Relaxed structures from a DFT study of a vacancy of Ga next to interstitial H in GaN (P63mc)

They can include metastable forms and reference structures, such as a clean host or a free molecule. Learned potentials proposed many of the starting structures, and made any amorphous part.

A periodic cell (Ga149HN150, net moment 2 μB), relaxed in HSE06:
300
Lattice="15.9242 0 0 -7.9621 13.7908 0 0 0 15.534" pbc="T T T"
Ga -0.001 1.839 0
Ga 3.184 1.839 0
Ga 6.369 1.839 -0.001
Ga 9.554 1.839 0
Ga 12.739 1.838 0
Ga 4.777 4.597 0
Ga 7.961 4.597 -0.001
Ga 11.145 4.597 -0.001
Ga 6.369 7.355 0
Ga 9.552 7.355 0
Ga -4.779 10.114 0
Ga 4.776 10.113 0
Ga 7.961 10.114 -0.001
Ga -6.371 12.872 -0.001
Ga -3.187 12.872 0
Ga -0.001 12.872 -0.001
Ga 3.184 12.872 0
Ga 6.369 12.871 -0.001
N -0.001 7.355 1.942
N -0.001 1.837 1.953
N 3.184 1.838 1.953
N 6.369 1.839 1.953
N 9.554 1.839 1.953
N 12.738 1.837 1.953
N -1.594 4.595 1.953
N 1.593 4.595 1.953
N 4.777 4.596 1.953
N 7.961 4.597 1.953
N 11.145 4.596 1.952
N -3.189 7.355 1.953
N 3.186 7.355 1.953
N 6.369 7.355 1.953
N 9.552 7.356 1.953
N -4.781 10.115 1.952
N -1.595 10.116 1.953
N 1.593 10.115 1.953
N 4.778 10.114 1.953
N 7.961 10.114 1.953
N -6.371 12.872 1.953
N -3.187 12.873 1.953
N -0.001 12.873 1.952
N 3.185 12.872 1.953
N 6.369 12.871 1.953
Ga 1.592 0.919 2.588
Ga 4.776 0.92 2.588
Ga 7.961 0.92 2.588
Ga 11.146 0.919 2.588
Ga 14.331 0.919 2.587
Ga 0 3.677 2.582
Ga 3.184 3.678 2.586
Ga 6.369 3.677 2.588
Ga 9.553 3.677 2.588
Ga 12.738 3.677 2.584
Ga -1.592 6.437 2.576
Ga 1.589 6.437 2.578
Ga 4.777 6.436 2.586
Ga 7.961 6.436 2.588
Ga 11.144 6.435 2.584
Ga -3.188 9.195 2.58
Ga -0.001 9.192 2.576
Ga 3.185 9.194 2.582
Ga 6.369 9.194 2.588
Ga 9.553 9.194 2.588
Ga -4.779 11.953 2.588
Ga -1.594 11.954 2.584
Ga 1.592 11.953 2.584
Ga 4.777 11.952 2.587
Ga 7.961 11.952 2.588
N 1.592 0.919 4.541
N 4.777 0.92 4.542
N 7.962 0.92 4.542
N 11.146 0.919 4.542
N 14.331 0.919 4.541
N 0.001 3.675 4.537
N 3.186 3.677 4.541
N 6.37 3.677 4.542
N 9.554 3.677 4.542
N 12.736 3.676 4.538
N -1.594 6.436 4.537
N 1.592 6.436 4.538
N 4.778 6.435 4.541
N 7.961 6.435 4.542
N 11.143 6.434 4.538
N -3.19 9.196 4.534
N -0.001 9.195 4.537
N 3.187 9.193 4.537
N 6.369 9.194 4.541
N 9.553 9.194 4.541
N -4.779 11.953 4.541
N -1.594 11.956 4.538
N 1.592 11.955 4.538
N 4.777 11.952 4.541
N 7.961 11.952 4.542
Ga -0.001 1.838 5.175
Ga 3.184 1.839 5.176
Ga 6.369 1.839 5.177
Ga 9.554 1.839 5.177
Ga 12.738 1.838 5.175
Ga -1.593 4.592 5.162
Ga 1.592 4.595 5.17
Ga 4.777 4.596 5.176
Ga 7.962 4.597 5.177
Ga 11.146 4.597 5.176
Ga -3.191 7.358 5.162
Ga -0.001 7.355 5.158
Ga 3.186 7.356 5.17
Ga 6.369 7.355 5.176
Ga 9.552 7.355 5.175
Ga -4.78 10.114 5.175
Ga -1.599 10.117 5.161
Ga 1.596 10.116 5.162
Ga 4.778 10.114 5.175
Ga 7.961 10.114 5.176
Ga -6.371 12.872 5.176
Ga -3.186 12.872 5.175
Ga -0.001 12.872 5.176
Ga 3.184 12.872 5.175
Ga 6.369 12.871 5.176
N 0 1.838 7.13
N 3.184 1.839 7.129
N 6.37 1.838 7.13
N 9.554 1.839 7.131
N 12.739 1.838 7.129
N -1.591 4.591 7.115
N 1.592 4.597 7.126
N 4.777 4.596 7.13
N 7.962 4.597 7.13
N 11.149 4.598 7.131
N -3.191 7.361 7.115
N 0 7.355 7.13
N 3.184 7.355 7.126
N 6.369 7.355 7.129
N 9.553 7.356 7.129
N -4.78 10.114 7.129
N -1.601 10.115 7.115
N 1.598 10.114 7.115
N 4.777 10.113 7.13
N 7.961 10.114 7.13
N -6.371 12.872 7.13
N -3.186 12.872 7.129
N -0.001 12.869 7.131
N 3.185 12.871 7.129
N 6.369 12.871 7.13
Ga -1.595 6.437 7.715
Ga 1.593 6.435 7.745
Ga -0.002 9.195 7.714
Ga 1.592 0.919 7.765
Ga 4.777 0.92 7.765
Ga 7.962 0.918 7.766
Ga 11.147 0.919 7.764
Ga 14.331 0.919 7.765
Ga 0 3.677 7.762
Ga 3.186 3.676 7.764
Ga 6.37 3.677 7.766
Ga 9.555 3.678 7.766
Ga 12.741 3.677 7.764
Ga 4.778 6.435 7.764
Ga 7.961 6.435 7.765
Ga 11.146 6.438 7.765
Ga -3.188 9.195 7.76
Ga 3.185 9.194 7.762
Ga 6.369 9.194 7.765
Ga 9.552 9.194 7.765
Ga -4.779 11.953 7.765
Ga -1.595 11.951 7.764
Ga 1.593 11.95 7.764
Ga 4.777 11.952 7.765
Ga 7.961 11.952 7.766
N -1.801 6.316 9.639
N -0.001 9.433 9.639
N 1.594 0.919 9.719
N 4.777 0.922 9.718
N 7.962 0.918 9.719
N 11.146 0.92 9.718
N 14.332 0.918 9.719
N 0.004 3.672 9.717
N 3.188 3.675 9.717
N 6.371 3.677 9.719
N 9.555 3.677 9.719
N 12.735 3.668 9.718
N 1.657 6.398 9.694
N 4.78 6.434 9.717
N 7.959 6.434 9.718
N 11.135 6.437 9.719
N -3.195 9.199 9.716
N 3.191 9.192 9.717
N 6.37 9.192 9.719
N 9.55 9.194 9.719
N -4.78 11.955 9.719
N -1.6 11.961 9.719
N 1.598 11.959 9.718
N 4.778 11.952 9.719
N 7.961 11.952 9.719
H 0.841 6.869 10.096
Ga 0.001 1.831 10.358
Ga 3.186 1.838 10.357
Ga 6.37 1.839 10.356
Ga 9.554 1.839 10.356
Ga 12.737 1.831 10.359
Ga -1.583 4.551 10.387
Ga 1.595 4.57 10.373
Ga 4.78 4.595 10.357
Ga 7.962 4.596 10.356
Ga 11.147 4.597 10.357
Ga -3.22 7.385 10.387
Ga 3.209 7.366 10.372
Ga 6.371 7.354 10.357
Ga 9.544 7.357 10.359
Ga -4.789 10.12 10.358
Ga -1.636 10.128 10.387
Ga 1.636 10.127 10.387
Ga 4.785 10.115 10.358
Ga 7.96 10.114 10.356
Ga -6.372 12.872 10.356
Ga -3.192 12.879 10.358
Ga -0.001 12.871 10.357
Ga 3.19 12.877 10.359
Ga 6.37 12.871 10.356
N 0 1.838 12.309
N 3.185 1.839 12.309
N 6.369 1.839 12.308
N 9.554 1.839 12.308
N 12.738 1.838 12.31
N -1.593 4.59 12.317
N 1.595 4.593 12.311
N 4.778 4.596 12.309
N 7.962 4.597 12.308
N 11.146 4.597 12.309
N -3.194 7.359 12.318
N -0.002 7.356 12.344
N 3.189 7.355 12.311
N 6.369 7.354 12.309
N 9.551 7.355 12.31
N -4.78 10.115 12.31
N -1.601 10.118 12.318
N 1.598 10.117 12.317
N 4.777 10.113 12.309
N 7.96 10.114 12.309
N -6.371 12.872 12.309
N -3.187 12.873 12.31
N -0.001 12.871 12.309
N 3.184 12.872 12.31
N 6.369 12.872 12.309
Ga 1.592 0.92 12.945
Ga 4.776 0.921 12.946
Ga 7.962 0.919 12.945
Ga 11.146 0.92 12.947
Ga 14.331 0.92 12.946
Ga 3.184 3.68 12.948
Ga 6.37 3.677 12.945
Ga 9.554 3.677 12.945
Ga 12.739 3.679 12.95
Ga 4.774 6.434 12.948
Ga 7.96 6.435 12.946
Ga 11.146 6.435 12.95
Ga -1.558 6.458 12.914
Ga 1.557 6.456 12.921
Ga -0.003 9.152 12.914
Ga 6.369 9.193 12.945
Ga 9.552 9.194 12.946
Ga -4.779 11.953 12.946
Ga -1.592 11.953 12.95
Ga 1.59 11.951 12.95
Ga 4.776 11.952 12.946
Ga 7.961 11.952 12.945
Ga 0.002 3.68 12.952
Ga -3.187 9.195 12.956
Ga 3.184 9.19 12.952
N 1.592 0.919 14.898
N 4.776 0.92 14.899
N 7.961 0.92 14.897
N 11.146 0.92 14.899
N 14.331 0.919 14.898
N 0 3.676 14.902
N 3.186 3.676 14.9
N 6.37 3.677 14.898
N 9.553 3.677 14.897
N 12.736 3.675 14.9
N -1.604 6.431 14.897
N 1.6 6.431 14.899
N 4.779 6.435 14.9
N 7.96 6.435 14.899
N 11.142 6.435 14.9
N -3.188 9.195 14.904
N -0.001 9.205 14.897
N 3.185 9.194 14.902
N 6.369 9.194 14.898
N 9.552 9.194 14.898
N -4.779 11.953 14.898
N -1.595 11.956 14.9
N 1.593 11.955 14.9
N 4.777 11.952 14.898
N 7.961 11.952 14.898
Ga -1.595 4.602 15.529
Ga 1.593 4.602 15.531
Ga -3.183 7.351 15.53
Ga -0.003 7.356 15.504
Ga 3.181 7.351 15.531
Ga -1.588 10.113 15.53
Ga 1.587 10.112 15.529

A periodic cell (Ga149HN150, charge -1, net moment 1 μB), relaxed in HSE06:
300
Lattice="15.9242 0 0 -7.9621 13.7908 0 0 0 15.534" pbc="T T T"
Ga 0 1.838 0.001
Ga 3.186 1.836 0.001
Ga 12.737 1.835 0.001
Ga -1.596 4.598 0.001
Ga 1.596 4.598 0.003
Ga 4.777 4.596 0
Ga 7.962 4.596 0
Ga 11.146 4.596 -0.001
Ga 3.184 7.352 -0.001
Ga 6.369 7.354 -0.001
Ga 9.553 7.355 -0.001
Ga 7.961 10.112 -0.001
Ga -6.369 12.87 0
Ga 6.368 12.869 0
N -0.001 7.353 1.935
N -4.781 10.115 1.95
N -1.596 10.115 1.946
N 1.595 10.115 1.947
N -0.001 12.872 1.947
N 0 1.835 1.955
N 3.185 1.837 1.955
N 6.37 1.838 1.953
N 9.554 1.838 1.953
N 12.738 1.836 1.955
N -1.594 4.59 1.958
N 1.594 4.591 1.959
N 4.778 4.595 1.955
N 7.962 4.596 1.954
N 11.145 4.595 1.953
N -3.191 7.355 1.954
N 3.189 7.355 1.955
N 6.37 7.355 1.954
N 9.552 7.355 1.953
N 4.779 10.114 1.95
N 7.961 10.113 1.953
N -6.371 12.871 1.954
N -3.186 12.872 1.95
N 3.185 12.871 1.951
N 6.369 12.87 1.954
Ga 1.592 0.918 2.59
Ga 4.778 0.917 2.589
Ga 7.962 0.916 2.588
Ga 11.145 0.916 2.589
Ga 14.331 0.918 2.59
Ga 0 3.675 2.587
Ga 3.185 3.677 2.59
Ga 6.369 3.676 2.59
Ga 9.554 3.676 2.59
Ga 12.738 3.676 2.587
Ga -1.589 6.438 2.574
Ga 1.588 6.438 2.575
Ga 4.777 6.436 2.589
Ga 7.961 6.435 2.589
Ga 11.146 6.436 2.586
Ga -3.185 9.196 2.58
Ga -0.001 9.19 2.569
Ga 3.184 9.195 2.583
Ga 6.368 9.194 2.588
Ga 9.554 9.194 2.588
Ga -1.592 11.95 2.583
Ga 1.591 11.949 2.583
Ga -4.777 11.951 2.587
Ga 4.775 11.951 2.587
Ga 7.961 11.951 2.589
N 1.592 0.919 4.543
N 4.777 0.919 4.542
N 7.962 0.918 4.542
N 11.146 0.919 4.542
N 14.331 0.919 4.543
N 0.001 3.675 4.54
N 3.186 3.677 4.544
N 6.37 3.677 4.543
N 9.554 3.677 4.544
N 12.736 3.675 4.54
N -1.594 6.436 4.532
N 1.592 6.436 4.533
N 4.779 6.434 4.542
N 7.961 6.435 4.543
N 11.142 6.434 4.539
N -3.189 9.197 4.53
N -0.001 9.196 4.524
N 3.187 9.194 4.534
N 6.37 9.194 4.542
N 9.553 9.194 4.541
N -4.778 11.953 4.54
N -1.593 11.955 4.534
N 1.591 11.954 4.534
N 4.777 11.952 4.541
N 7.961 11.952 4.542
Ga 0 1.839 5.179
Ga 3.185 1.839 5.18
Ga 6.37 1.837 5.179
Ga 9.553 1.837 5.179
Ga 12.737 1.838 5.179
Ga -1.593 4.596 5.164
Ga 1.592 4.6 5.173
Ga 4.777 4.597 5.18
Ga 7.962 4.596 5.179
Ga 11.146 4.598 5.179
Ga -3.188 7.36 5.162
Ga 0 7.363 5.165
Ga 3.184 7.358 5.171
Ga 6.368 7.356 5.178
Ga 9.554 7.356 5.178
Ga -4.776 10.114 5.177
Ga -1.592 10.113 5.17
Ga 1.59 10.112 5.171
Ga 4.774 10.113 5.178
Ga 7.961 10.113 5.179
Ga -6.369 12.871 5.179
Ga -3.182 12.869 5.179
Ga -0.001 12.867 5.18
Ga 3.181 12.868 5.179
Ga 6.368 12.871 5.179
N 0 1.84 7.133
N 3.184 1.841 7.132
N 6.37 1.839 7.132
N 9.554 1.839 7.132
N 12.739 1.84 7.131
N -1.591 4.593 7.115
N 1.592 4.601 7.127
N 4.777 4.597 7.133
N 7.962 4.597 7.132
N 11.148 4.599 7.133
N -3.192 7.362 7.111
N -0.001 7.362 7.116
N 3.185 7.356 7.122
N 6.369 7.356 7.131
N 9.553 7.356 7.131
N -4.782 10.116 7.129
N -1.603 10.116 7.107
N 1.601 10.114 7.107
N 4.779 10.114 7.129
N 7.961 10.114 7.132
N -6.371 12.873 7.131
N -3.186 12.873 7.129
N -0.001 12.868 7.13
N 3.184 12.872 7.129
N 6.369 12.873 7.131
Ga -1.584 6.45 7.713
Ga 1.582 6.449 7.746
Ga 1.593 0.921 7.768
Ga 4.777 0.918 7.769
Ga 7.962 0.912 7.769
Ga 11.146 0.916 7.768
Ga 14.331 0.92 7.768
Ga 0 3.683 7.764
Ga 3.182 3.681 7.768
Ga 6.369 3.676 7.769
Ga 9.556 3.677 7.769
Ga 12.743 3.68 7.766
Ga 4.773 6.439 7.767
Ga 7.961 6.437 7.768
Ga 11.151 6.441 7.767
Ga -3.179 9.199 7.763
Ga -0.002 9.208 7.809
Ga 3.177 9.198 7.765
Ga 6.367 9.196 7.769
Ga 9.555 9.196 7.768
Ga -1.592 11.941 7.776
Ga 1.59 11.939 7.775
Ga -4.776 11.953 7.767
Ga 4.774 11.952 7.767
Ga 7.961 11.953 7.768
N -1.81 6.308 9.629
N 1.593 0.921 9.721
N 4.772 0.928 9.721
N 7.962 0.921 9.72
N 11.149 0.923 9.72
N 14.333 0.92 9.722
N 0.004 3.673 9.719
N 3.181 3.682 9.721
N 6.369 3.678 9.721
N 9.555 3.679 9.722
N 12.736 3.669 9.721
N 1.649 6.405 9.693
N 4.778 6.436 9.72
N 7.959 6.436 9.72
N 11.136 6.439 9.721
N -3.192 9.204 9.714
N 3.189 9.198 9.715
N 6.369 9.196 9.721
N 9.552 9.198 9.721
N -0.001 9.289 9.669
N -4.782 11.958 9.719
N -1.611 11.969 9.722
N 1.608 11.967 9.721
N 4.781 11.956 9.72
N 7.962 11.954 9.721
H 0.846 6.932 10.057
Ga -1.548 10.083 10.342
Ga 1.548 10.083 10.343
Ga -0.001 12.857 10.346
Ga 0.002 1.834 10.36
Ga 3.185 1.843 10.358
Ga 6.37 1.836 10.355
Ga 9.553 1.836 10.355
Ga 12.736 1.832 10.36
Ga -1.582 4.556 10.39
Ga 1.588 4.588 10.377
Ga 4.776 4.599 10.358
Ga 7.962 4.597 10.356
Ga 11.148 4.601 10.357
Ga -3.208 7.396 10.381
Ga 3.197 7.376 10.368
Ga 6.367 7.357 10.357
Ga 9.547 7.359 10.358
Ga -4.773 10.12 10.355
Ga 4.769 10.116 10.355
Ga 7.96 10.115 10.357
Ga -6.37 12.872 10.357
Ga -3.184 12.874 10.357
Ga 3.182 12.87 10.357
Ga 6.369 12.87 10.357
N 0 1.837 12.312
N 3.186 1.837 12.311
N 6.37 1.838 12.309
N 9.554 1.838 12.309
N 12.737 1.836 12.312
N -1.596 4.583 12.321
N 1.597 4.586 12.316
N 4.779 4.595 12.311
N 7.962 4.596 12.31
N 11.146 4.596 12.311
N -3.191 7.355 12.316
N 3.19 7.351 12.311
N 6.37 7.354 12.31
N 9.552 7.354 12.311
N -4.779 10.114 12.31
N -1.596 10.114 12.305
N 1.594 10.113 12.305
N 4.777 10.112 12.309
N 7.961 10.113 12.31
N -6.371 12.871 12.31
N -3.187 12.873 12.311
N 0 12.871 12.305
N 3.186 12.872 12.311
N 6.37 12.871 12.311
N 0.002 7.327 12.408
Ga 1.593 0.919 12.946
Ga 4.778 0.916 12.945
Ga 7.962 0.912 12.94
Ga 11.145 0.915 12.945
Ga 14.331 0.919 12.946
Ga 3.185 3.678 12.949
Ga 6.37 3.676 12.945
Ga 9.554 3.676 12.944
Ga 4.772 6.436 12.947
Ga 7.961 6.436 12.945
Ga 11.15 6.437 12.947
Ga -1.555 6.453 12.927
Ga 1.558 6.451 12.936
Ga -0.001 9.136 12.891
Ga -3.173 9.196 12.942
Ga 3.172 9.192 12.938
Ga 6.366 9.193 12.943
Ga 9.556 9.194 12.943
Ga -1.589 11.938 12.934
Ga 1.588 11.937 12.934
Ga 4.774 11.949 12.943
Ga -4.775 11.951 12.943
Ga 7.961 11.951 12.945
Ga 0.003 3.68 12.955
Ga 12.738 3.676 12.951
N 1.592 0.918 14.9
N 4.777 0.919 14.899
N 7.962 0.919 14.896
N 11.146 0.918 14.899
N 14.331 0.917 14.9
N 0 3.674 14.906
N 3.189 3.672 14.903
N 6.371 3.676 14.899
N 9.553 3.676 14.899
N 12.735 3.671 14.903
N -1.613 6.422 14.913
N 1.612 6.422 14.917
N 4.783 6.433 14.9
N 7.961 6.434 14.899
N 11.14 6.433 14.9
N -3.188 9.193 14.899
N -0.001 9.205 14.896
N 3.187 9.192 14.897
N 6.37 9.193 14.898
N 9.553 9.193 14.898
N -4.779 11.952 14.898
N -1.595 11.955 14.893
N 1.594 11.954 14.894
N 4.778 11.951 14.898
N 7.962 11.951 14.899
Ga 6.37 1.836 15.532
Ga 9.553 1.836 15.532
Ga -3.184 7.352 15.531
Ga -0.001 7.354 15.487
Ga -4.775 10.112 15.53
Ga -1.585 10.11 15.521
Ga 1.584 10.109 15.521
Ga 4.773 10.111 15.53
Ga -3.183 12.868 15.529
Ga 0 12.867 15.526
Ga 3.181 12.868 15.53

A periodic cell (Ga149HN150, charge -2), relaxed in HSE06:
300
Lattice="15.9242 0 0 -7.9621 13.7908 0 0 0 15.534" pbc="T T T"
Ga 9.553 1.837 -0.001
Ga 12.737 1.837 0.001
Ga -1.596 4.596 0.003
Ga 7.96 4.596 -0.001
Ga 11.146 4.596 0
Ga -3.188 7.352 0.003
Ga 9.552 7.354 0.001
Ga 7.959 10.111 0
Ga -6.371 12.871 0.001
Ga 6.367 12.87 0
N 4.778 4.595 1.949
N -0.002 7.354 1.925
N 3.19 7.356 1.947
N 1.596 10.117 1.947
N 4.78 10.114 1.949
N -0.001 12.873 1.949
N -0.002 1.834 1.953
N 3.184 1.836 1.953
N 6.369 1.838 1.954
N 9.553 1.838 1.955
N 12.738 1.837 1.956
N -1.595 4.589 1.959
N 1.592 4.589 1.951
N 7.961 4.596 1.955
N 11.145 4.595 1.956
N -3.193 7.356 1.959
N 6.37 7.355 1.951
N 9.552 7.354 1.956
N -4.782 10.114 1.953
N -1.599 10.116 1.951
N 7.961 10.113 1.954
N -6.372 12.87 1.955
N -3.187 12.872 1.953
N 3.185 12.872 1.951
N 6.369 12.87 1.954
Ga 1.592 0.92 2.59
Ga 4.776 0.918 2.59
Ga 7.961 0.916 2.59
Ga 11.146 0.917 2.591
Ga 14.331 0.919 2.591
Ga 0 3.677 2.587
Ga 3.183 3.678 2.586
Ga 6.366 3.678 2.59
Ga 9.553 3.677 2.592
Ga 12.739 3.677 2.592
Ga -1.586 6.44 2.573
Ga 1.586 6.439 2.568
Ga 4.774 6.436 2.585
Ga 7.959 6.436 2.591
Ga 11.147 6.436 2.592
Ga -3.185 9.195 2.587
Ga 0 9.187 2.568
Ga 3.183 9.193 2.58
Ga 6.366 9.193 2.588
Ga 9.554 9.194 2.591
Ga -1.592 11.95 2.586
Ga 1.591 11.949 2.585
Ga 4.775 11.95 2.588
Ga -4.777 11.951 2.59
Ga 7.96 11.951 2.591
N 1.592 0.919 4.542
N 4.777 0.919 4.542
N 7.961 0.919 4.544
N 11.146 0.919 4.544
N 14.331 0.918 4.544
N -0.002 3.674 4.536
N 3.187 3.676 4.536
N 6.369 3.677 4.544
N 9.553 3.677 4.545
N 12.737 3.676 4.545
N -1.591 6.436 4.53
N 1.593 6.435 4.52
N 4.78 6.433 4.535
N 7.962 6.435 4.544
N 11.145 6.434 4.545
N -3.189 9.194 4.536
N 0 9.195 4.52
N 3.187 9.195 4.527
N 6.369 9.193 4.541
N 9.553 9.193 4.544
N -4.778 11.952 4.542
N -1.593 11.955 4.536
N 1.591 11.955 4.535
N 4.776 11.952 4.541
N 7.961 11.951 4.544
Ga 0 1.841 5.181
Ga 3.184 1.842 5.182
Ga 6.368 1.838 5.182
Ga 9.553 1.837 5.182
Ga 12.739 1.839 5.183
Ga -1.589 4.601 5.174
Ga 1.591 4.602 5.173
Ga 4.773 4.599 5.184
Ga 7.96 4.597 5.182
Ga 11.147 4.597 5.183
Ga -3.179 7.356 5.174
Ga 0.008 7.359 5.176
Ga 3.181 7.355 5.173
Ga 6.364 7.353 5.183
Ga 9.554 7.354 5.183
Ga -4.775 10.112 5.181
Ga -1.589 10.11 5.173
Ga 1.591 10.109 5.173
Ga 4.771 10.11 5.18
Ga 7.96 10.111 5.181
Ga -6.369 12.872 5.181
Ga -3.182 12.869 5.182
Ga 0 12.866 5.184
Ga 3.181 12.868 5.183
Ga 6.367 12.87 5.181
N -0.002 1.836 7.132
N 3.185 1.838 7.13
N 6.37 1.839 7.133
N 9.554 1.839 7.134
N 12.74 1.84 7.134
N -1.592 4.599 7.125
N 1.589 4.587 7.106
N 4.774 4.598 7.132
N 7.962 4.596 7.134
N 11.147 4.597 7.135
N -3.183 7.354 7.125
N 0.008 7.36 7.11
N 3.191 7.362 7.105
N 6.371 7.354 7.131
N 9.556 7.354 7.134
N -4.78 10.113 7.132
N -1.603 10.115 7.106
N 1.602 10.115 7.105
N 4.78 10.115 7.129
N 7.962 10.112 7.133
N -6.371 12.871 7.132
N -3.186 12.872 7.13
N 0 12.868 7.132
N 3.185 12.873 7.131
N 6.369 12.871 7.133
Ga -1.565 6.451 7.748
Ga 1.594 0.922 7.77
Ga 4.775 0.918 7.772
Ga 7.961 0.912 7.773
Ga 11.147 0.916 7.772
Ga 14.333 0.92 7.771
Ga 0.007 3.685 7.767
Ga 3.172 3.686 7.779
Ga 6.363 3.68 7.773
Ga 9.555 3.678 7.772
Ga 12.747 3.683 7.771
Ga 1.593 6.438 7.814
Ga 4.76 6.443 7.781
Ga 7.96 6.437 7.772
Ga 11.156 6.44 7.771
Ga -3.174 9.196 7.767
Ga 0.003 9.193 7.814
Ga 3.175 9.188 7.768
Ga 6.365 9.192 7.771
Ga 9.556 9.194 7.771
Ga -1.591 11.936 7.779
Ga 1.59 11.934 7.781
Ga 4.773 11.949 7.771
Ga -4.775 11.952 7.77
Ga 7.961 11.951 7.77
N 1.592 0.913 9.722
N 4.777 0.919 9.722
N 7.964 0.922 9.723
N 11.154 0.929 9.723
N 14.333 0.918 9.724
N 3.198 3.643 9.723
N 0.003 3.667 9.717
N 6.373 3.678 9.723
N 9.559 3.68 9.724
N 12.747 3.683 9.723
N -1.641 6.407 9.694
N 1.705 6.351 9.664
N 4.805 6.442 9.725
N 7.974 6.437 9.723
N 11.155 6.439 9.723
N -3.193 9.201 9.717
N 3.188 9.195 9.713
N 6.373 9.197 9.722
N 9.554 9.196 9.724
N -0.016 9.334 9.664
N -4.783 11.954 9.722
N -1.616 11.981 9.723
N 1.612 11.972 9.725
N 4.782 11.953 9.722
N 7.961 11.951 9.722
H -0.799 6.894 10.031
Ga 1.598 4.636 10.345
Ga 4.764 4.606 10.346
Ga 3.125 7.337 10.338
Ga -1.556 10.099 10.345
Ga 1.547 10.07 10.339
Ga 0.001 12.855 10.346
Ga 0.005 1.843 10.357
Ga 3.188 1.835 10.359
Ga 6.368 1.838 10.354
Ga 9.555 1.837 10.356
Ga 12.743 1.845 10.357
Ga -1.57 4.591 10.369
Ga 7.961 4.598 10.356
Ga 11.154 4.601 10.358
Ga -3.179 7.378 10.369
Ga 6.37 7.354 10.356
Ga 9.562 7.355 10.357
Ga -4.771 10.115 10.357
Ga 4.76 10.103 10.353
Ga 7.959 10.112 10.357
Ga -6.372 12.87 10.358
Ga -3.186 12.875 10.359
Ga 3.185 12.872 10.356
Ga 6.367 12.87 10.357
N -0.002 1.835 12.313
N 3.185 1.832 12.315
N 6.369 1.838 12.311
N 9.554 1.839 12.311
N 12.738 1.838 12.312
N -1.599 4.588 12.314
N 1.595 4.583 12.31
N 4.778 4.595 12.307
N 7.962 4.596 12.311
N 11.145 4.596 12.313
N -3.196 7.354 12.314
N 3.187 7.353 12.306
N 6.373 7.355 12.313
N 9.553 7.354 12.312
N -4.781 10.114 12.313
N -1.603 10.122 12.31
N 1.592 10.116 12.306
N 4.777 10.113 12.31
N 7.961 10.113 12.312
N -6.373 12.87 12.313
N -3.19 12.875 12.315
N -0.002 12.873 12.307
N 3.187 12.874 12.313
N 6.369 12.87 12.312
N -0.021 7.343 12.464
Ga 1.592 0.92 12.945
Ga 4.776 0.918 12.946
Ga 7.961 0.914 12.94
Ga 11.146 0.917 12.944
Ga 14.332 0.92 12.944
Ga 0.005 3.687 12.941
Ga 3.177 3.682 12.937
Ga 6.364 3.679 12.94
Ga 9.554 3.677 12.945
Ga 12.743 3.68 12.947
Ga 4.762 6.44 12.932
Ga 7.959 6.436 12.944
Ga 11.15 6.438 12.947
Ga -1.567 6.45 12.942
Ga 1.549 6.455 12.897
Ga -0.005 9.147 12.897
Ga -3.174 9.193 12.941
Ga 3.168 9.184 12.929
Ga 6.363 9.192 12.941
Ga 9.555 9.193 12.944
Ga -1.592 11.943 12.937
Ga 1.588 11.937 12.932
Ga 4.773 11.947 12.941
Ga -4.777 11.951 12.945
Ga 7.96 11.951 12.945
N 1.591 0.917 14.901
N 4.777 0.919 14.902
N 7.961 0.921 14.898
N 11.145 0.919 14.9
N 14.33 0.917 14.9
N -0.003 3.674 14.901
N 3.188 3.671 14.898
N 6.37 3.676 14.898
N 9.552 3.676 14.901
N 12.733 3.67 14.903
N -1.623 6.418 14.926
N 1.611 6.421 14.906
N 4.783 6.434 14.894
N 7.961 6.434 14.9
N 11.138 6.434 14.903
N -3.19 9.193 14.901
N -0.003 9.217 14.906
N 3.185 9.194 14.894
N 6.37 9.194 14.898
N 9.551 9.193 14.9
N -4.78 11.952 14.901
N -1.597 11.958 14.898
N 1.593 11.958 14.894
N 4.777 11.952 14.898
N 7.961 11.951 14.901
Ga -0.001 1.841 15.532
Ga 3.184 1.84 15.532
Ga 6.369 1.838 15.532
Ga 1.594 4.602 15.526
Ga 4.774 4.598 15.527
Ga 3.179 7.35 15.521
Ga 0 7.355 15.468
Ga 6.365 7.353 15.529
Ga -4.776 10.111 15.532
Ga -1.587 10.112 15.526
Ga 1.585 10.111 15.521
Ga 4.77 10.109 15.527
Ga -3.184 12.87 15.532
Ga -0.001 12.868 15.527
Ga 3.181 12.869 15.529
